Relaxed crystal structures

Ti2CO (P4/mmm), relaxed in r2SCAN:
{"group": "P4/mmm", "cell": {"a": 3.031, "c": 4.286}, "sites": [["Ti", "1a", 0, 0, 0], ["Ti", "1d", 0.5, 0.5, 0.5], ["C", "1c", 0.5, 0.5, 0], ["O", "1b", 0, 0, 0.5]]}

Ti6C5O (P4/mmm), relaxed in r2SCAN:
{"group": "P4/mmm", "cell": {"a": 3.053, "c": 12.953}, "sites": [["Ti", "1a", 0, 0, 0], ["O", "1c", 0.5, 0.5, 0], ["Ti", "2h", 0.5, 0.5, 0.1724], ["C", "2g", 0, 0, 0.163], ["Ti", "2g", 0, 0, 0.3358], ["C", "2h", 0.5, 0.5, 0.3321], ["Ti", "1d", 0.5, 0.5, 0.5], ["C", "1b", 0, 0, 0.5]]}

Ti6C5O (P4/mmm), relaxed in PBEsol:
{"group": "P4/mmm", "cell": {"a": 3.029, "c": 12.856}, "sites": [["Ti", "1a", 0, 0, 0], ["O", "1c", 0.5, 0.5, 0], ["Ti", "2h", 0.5, 0.5, 0.1714], ["C", "2g", 0, 0, 0.1635], ["Ti", "2g", 0, 0, 0.3353], ["C", "2h", 0.5, 0.5, 0.3323], ["Ti", "1d", 0.5, 0.5, 0.5], ["C", "1b", 0, 0, 0.5]]}

Ti5C3O2 (C2/m), relaxed in r2SCAN:
{"group": "C2/m", "cell": {"a": 21.749, "b": 3.03, "c": 6.104, "beta": 98.26}, "sites": [["Ti", "2a", 0, 0, 0], ["Ti", "2c", 0, 0, 0.5], ["O", "4i", 0.4992, 0, 0.2499], ["C", "4i", 0.0992, 0, 0.0488], ["C", "4i", 0.0992, 0, 0.5544], ["Ti", "4i", 0.6008, 0, 0.3028], ["Ti", "4i", 0.6005, 0, 0.8004], ["Ti", "4i", 0.196, 0, 0.1162], ["Ti", "4i", 0.1994, 0, 0.5869], ["O", "4i", 0.701, 0, 0.8578], ["C", "4i", 0.7004, 0, 0.3497]]}

Ti5C3O2 (C2/m), relaxed in r2SCAN:
{"group": "C2/m", "cell": {"a": 5.258, "b": 15.158, "c": 5.322, "beta": 109.3}, "sites": [["Ti", "4i", 0.2674, 0, 0.7586], ["Ti", "8j", 0.253, 0.1996, 0.7736], ["Ti", "8j", 0.2518, 0.4029, 0.7625], ["C", "2a", 0, 0, 0], ["C", "4g", 0, 0.1999, 0], ["C", "4g", 0, 0.3994, 0], ["C", "2d", 0, 0.5, 0.5], ["O", "4h", 0, 0.1025, 0.5], ["O", "4h", 0, 0.2967, 0.5]]}

Ti5C3O2 (R-3m), relaxed in r2SCAN:
{"group": "R-3m", "cell": {"a": 3.024, "c": 38.285}, "sites": [["Ti", "3a", 0, 0, 0], ["Ti", "6c", 0, 0, 0.2712], ["Ti", "6c", 0, 0, 0.1965], ["C", "6c", 0, 0, 0.3672], ["C", "3b", 0, 0, 0.5], ["O", "6c", 0, 0, 0.0994]]}
